Relaxed structures: I4/mcm Mo5Si3(110) on Cmc21 BaMgF4(010)

3 cells of Mo5Si3(110) on 4 of BaMgF4(010), with [1-11] along [10-1]; the film is strained by −1.7% and −3.6% in the plane and +2.1% along its normal. The learned potential PET-MAD placed the film on the substrate, for up to three pairs of terminations. DFT then relaxed up to 6 Å on each side of the interface, with the rest of the substrate held and the rest of the film rigid, and the same atoms of each slab alone.

The strained slab of I4/mcm Mo5Si3(110) alone (60 Mo and 36 Si atoms), relaxed in r2SCAN+rVV10:
96
Lattice="4.1085 5.7646 0 -12.3255 5.7646 0 0 0 26.88" pbc="T T F"
Si -5.342 4.363 6.596
Si 1.505 6.285 6.596
Si -8.083 8.205 6.597
Si -0.552 3.402 7.467
Si -10.138 5.323 7.467
Si -3.291 7.245 7.468
Mo -0.305 0.707 7.662
Mo -7.643 4.177 7.661
Mo -3.044 4.549 7.662
Mo -0.795 6.098 7.661
Mo -10.383 8.02 7.661
Mo -5.784 8.393 7.662
Mo -2.569 2.112 8.559
Mo -5.382 2.771 8.558
Mo 1.466 4.692 8.557
Mo -5.308 5.954 8.558
Mo -8.121 6.613 8.558
Mo -8.047 9.797 8.557
Mo 0.117 2.453 9.943
Mo -1.219 4.35 9.944
Mo -10.806 6.271 9.944
Mo -2.622 6.296 9.942
Mo -3.959 8.192 9.942
Mo -5.361 10.139 9.943
Si -3.788 4.054 10.001
Si -6.902 4.67 10
Si 3.059 5.976 10.001
Si -0.054 6.591 10.001
Si -6.528 7.898 10.001
Si -9.641 8.513 10
Mo -2.494 2.056 11.335
Mo -5.457 2.825 11.334
Mo 1.391 4.747 11.335
Mo -5.233 5.899 11.334
Mo -8.196 6.668 11.335
Mo -7.972 9.743 11.335
Si -0.552 3.401 12.291
Si -10.138 5.323 12.291
Si -3.291 7.244 12.291
Mo -0.266 0.72 12.414
Mo -7.684 4.161 12.415
Mo -3.005 4.563 12.414
Mo -0.837 6.082 12.415
Mo -10.423 8.004 12.415
Mo -5.744 8.406 12.414
Si -3.978 2.441 13.443
Si -5.347 4.363 13.438
Si 2.87 4.363 13.443
Si -6.717 6.284 13.443
Si 1.501 6.285 13.438
Si -8.086 8.207 13.438
Mo -1.638 2.639 14.467
Mo 0.53 4.162 14.468
Mo -9.056 6.084 14.468
Mo -4.377 6.482 14.467
Mo -2.209 8.005 14.468
Mo -7.116 10.325 14.467
Si 0.817 1.48 14.593
Si -1.922 5.323 14.593
Si -4.661 9.166 14.593
Mo -3.861 3.966 15.511
Mo -6.831 4.76 15.513
Mo 2.987 5.887 15.511
Mo 0.016 6.681 15.513
Mo -6.6 7.809 15.511
Mo -9.57 8.603 15.513
Si -2.419 2.116 16.89
Mo 0.141 2.433 16.908
Si -5.53 2.765 16.888
Mo -1.245 4.366 16.906
Si 1.318 4.686 16.888
Si -5.158 5.959 16.89
Mo -10.831 6.287 16.906
Mo -2.598 6.276 16.908
Si -8.269 6.608 16.888
Mo -3.984 8.209 16.906
Si -7.897 9.802 16.89
Mo -5.337 10.119 16.908
Mo -3.877 4.024 18.293
Mo -6.808 4.699 18.292
Mo 2.971 5.945 18.293
Mo 0.04 6.621 18.292
Mo -6.616 7.867 18.293
Mo -9.546 8.543 18.292
Si 0.825 1.473 19.333
Mo -1.668 2.632 19.255
Mo 0.582 4.163 19.253
Si -1.914 5.316 19.333
Mo -9.005 6.084 19.253
Mo -4.407 6.476 19.255
Mo -2.157 8.006 19.253
Si -4.653 9.16 19.333
Mo -7.146 10.319 19.255
Si -3.967 2.438 20.274
Si 2.88 4.36 20.274
Si -6.706 6.282 20.274
